Relaxed structures from a DFT study of interstitial O in HfO2 (Pca21)

They can include metastable forms, forms that only their symmetry keeps from distorting, and reference structures, such as a clean host or a free molecule. Many lattices were held, and may come from another functional. Learned potentials proposed many of the starting structures, and made any amorphous part.

A supercell with the defect (48 Hf and 97 O atoms, charge -1, net moment 1 μB), relaxed in HSE06:
145
Lattice="-5.2461 -10.0602 5.0588 -5.2461 5.0301 -10.1176 5.2461 -5.0301 -10.1176" pbc="T T T"
Hf -0.18 -1.174 -17.695
O -1.42 -4.834 -16.43
O -1.405 0.186 -16.436
O -0.704 -2.17 -15.873
Hf -2.468 -6.183 -15.163
Hf 0.175 -3.865 -15.169
Hf -2.456 -1.182 -15.166
O -3.804 -5.183 -13.895
O -1.197 -4.845 -13.911
O -3.824 -0.187 -13.903
O -1.208 0.189 -13.906
O -4.531 -7.9 -13.376
O -1.915 -7.199 -13.361
O 0.697 -2.866 -13.35
O -4.603 -2.85 -13.265
O -1.932 -2.159 -13.346
Hf -2.79 -8.895 -12.651
Hf -0.161 -6.218 -12.65
Hf -5.381 -6.235 -12.616
Hf -2.786 -3.857 -12.63
Hf 2.449 -3.857 -12.632
Hf -0.166 -1.167 -12.638
Hf -2.783 1.176 -12.639
O -4.023 -10.257 -11.386
O -1.403 -9.873 -11.382
O -4.008 -5.218 -11.373
O 1.216 -5.222 -11.384
O -1.39 -4.841 -11.401
O 3.828 -4.85 -11.375
O -3.98 -0.173 -11.362
O -1.387 0.206 -11.373
O -3.34 -7.885 -10.868
O -5.966 -7.196 -10.818
O -0.701 -7.205 -10.848
O -3.28 -2.877 -10.796
O 1.92 -2.861 -10.831
O -0.694 -2.154 -10.828
O -3.327 2.18 -10.825
O -5.761 -2.028 -10.522
Hf -2.436 -11.239 -10.11
Hf -5.075 -8.894 -10.127
Hf 0.19 -8.893 -10.119
Hf -2.447 -6.201 -10.139
Hf 2.797 -6.218 -10.102
Hf -5.044 -3.854 -10.067
Hf 0.183 -3.846 -10.126
Hf -2.432 -1.16 -10.1
Hf -5.065 1.19 -10.08
O -3.838 -10.251 -8.861
O -3.827 -5.214 -8.859
O 1.414 -5.2 -8.865
O -1.221 -4.82 -8.885
O -1.206 -9.874 -8.85
O -6.457 -4.848 -8.837
O 4.034 -4.847 -8.846
O -3.832 -0.18 -8.841
O -6.482 0.213 -8.83
O -1.205 0.201 -8.845
O -4.553 -7.881 -8.371
O 0.732 -7.874 -8.356
O -1.915 -7.198 -8.367
O -1.926 -12.233 -8.312
O -7.172 -7.192 -8.293
O 3.315 -7.195 -8.27
O 0.703 -2.852 -8.304
O -1.912 -2.142 -8.29
O -4.538 2.168 -8.264
O -4.538 -2.884 -8.224
O -7.194 -2.145 -8.24
Hf -0.158 -6.188 -7.65
Hf -0.176 -11.225 -7.555
Hf -2.803 -8.877 -7.611
Hf 2.421 -8.901 -7.564
Hf -5.415 -6.221 -7.574
Hf 2.446 -3.863 -7.567
Hf -8.058 -3.848 -7.58
Hf -2.789 -3.832 -7.598
Hf -5.441 -1.171 -7.594
Hf -0.153 -1.16 -7.575
Hf -2.789 1.171 -7.565
O -4.037 -5.185 -6.356
O -1.39 -4.804 -6.358
O -4.032 -10.239 -6.323
O 1.17 -10.217 -6.304
O -1.452 -9.853 -6.301
O -9.276 -5.215 -6.313
O 1.212 -5.218 -6.326
O -6.659 -4.834 -6.321
O -4.034 -0.193 -6.32
O -1.404 0.181 -6.308
O -3.442 -7.801 -5.957
O -0.693 -7.184 -5.962
O -0.722 -12.243 -5.777
O -5.966 -7.192 -5.76
O -8.573 -2.857 -5.756
O -3.306 -2.873 -5.751
O -0.687 -2.169 -5.761
O -5.943 -2.149 -5.753
O -3.315 2.158 -5.754
O 1.887 -7.888 -5.723
O 1.917 -2.865 -5.744
Hf -2.464 -6.174 -5.185
Hf 0.165 -13.921 -5.06
Hf -7.698 -6.194 -5.052
Hf -5.076 -3.84 -5.065
Hf -2.442 -11.235 -5.014
Hf -5.05 -8.883 -5.047
Hf 0.06 -8.81 -4.981
Hf 0.177 -3.872 -5.039
Hf -2.441 -1.19 -5.042
O -1.901 -7.783 -4.013
O -3.826 -10.225 -3.791
O -1.125 -10.058 -3.793
O -3.828 -5.255 -3.835
O -9.086 -5.224 -3.792
O -1.21 -4.971 -3.813
O -6.457 -4.836 -3.796
O -3.83 -0.199 -3.79
O -1.229 0.155 -3.765
O -1.922 -12.27 -3.211
O -4.544 -7.889 -3.205
O -7.169 -7.19 -3.229
O -4.528 -2.886 -3.246
O 0.689 -2.895 -3.212
O -1.897 -2.224 -3.246
Hf -5.419 -6.197 -2.53
Hf -2.784 -3.914 -2.536
Hf -0.171 -1.192 -2.499
Hf -2.796 -8.82 -2.422
Hf -0.141 -6.17 -2.403
O -2.071 -6.904 -2.223
O -4.02 -10.249 -1.253
O -4.025 -5.215 -1.271
O -1.367 -9.82 -1.241
O -1.323 -4.704 -1.228
O -5.934 -7.202 -0.709
O -3.317 -2.862 -0.742
O -0.675 -2.122 -0.651
O -3.325 -7.998 -0.465
Hf -2.446 -11.216 0.012
Hf -2.404 -6.222 -0.03
Hf -5.096 -8.897 0.059
O -3.857 -10.286 1.29
O -3.835 -5.239 1.257
O -4.598 -7.928 1.903
